Relaxed crystal structures

KPt2Ge (I4/mcm), relaxed in r2SCAN:
{"group": "I4/mcm", "cell": {"a": 8.785, "c": 11.214}, "sites": [["K", "4a", 0, 0, 0.25], ["K", "4b", 0, 0.5, 0.25], ["Ge", "8h", 0.1532, 0.6532, 0], ["Pt", "16k", 0.0723, 0.2068, 0]]}

LiPt2Ge (I4/mcm), relaxed in r2SCAN:
{"group": "I4/mcm", "cell": {"a": 9.491, "c": 5.322}, "sites": [["Li", "4a", 0, 0, 0.25], ["Li", "4b", 0, 0.5, 0.25], ["Ge", "8h", 0.1914, 0.6914, 0], ["Pt", "16k", 0.0461, 0.2336, 0]]}

Nb5Ge3 (I4/mcm), relaxed in PBEsol:
{"group": "I4/mcm", "cell": {"a": 10.119, "c": 5.099}, "sites": [["Nb", "4b", 0, 0.5, 0.25], ["Nb", "16k", 0.076, 0.2223, 0], ["Ge", "4a", 0, 0, 0.25], ["Ge", "8h", 0.1655, 0.6655, 0]]}

Nb5Ge2P (I4/mcm), relaxed in r2SCAN:
{"group": "I4/mcm", "cell": {"a": 10.092, "c": 5.082}, "sites": [["Nb", "4b", 0, 0.5, 0.25], ["Nb", "16k", 0.0742, 0.2144, 0], ["P", "4a", 0, 0, 0.25], ["Ge", "8h", 0.1661, 0.6661, 0]]}

Nb4CuGe3 (I4/mcm), relaxed in r2SCAN:
{"group": "I4/mcm", "cell": {"a": 10.122, "c": 4.962}, "sites": [["Cu", "4b", 0, 0.5, 0.25], ["Nb", "16k", 0.0837, 0.2184, 0], ["Ge", "4a", 0, 0, 0.25], ["Ge", "8h", 0.1544, 0.6544, 0]]}

TiV4Ge3 (I4/mcm), relaxed in r2SCAN:
{"group": "I4/mcm", "cell": {"a": 9.739, "c": 4.893}, "sites": [["Ti", "4b", 0, 0.5, 0.25], ["V", "16k", 0.0769, 0.2254, 0], ["Ge", "4a", 0, 0, 0.25], ["Ge", "8h", 0.1672, 0.6672, 0]]}
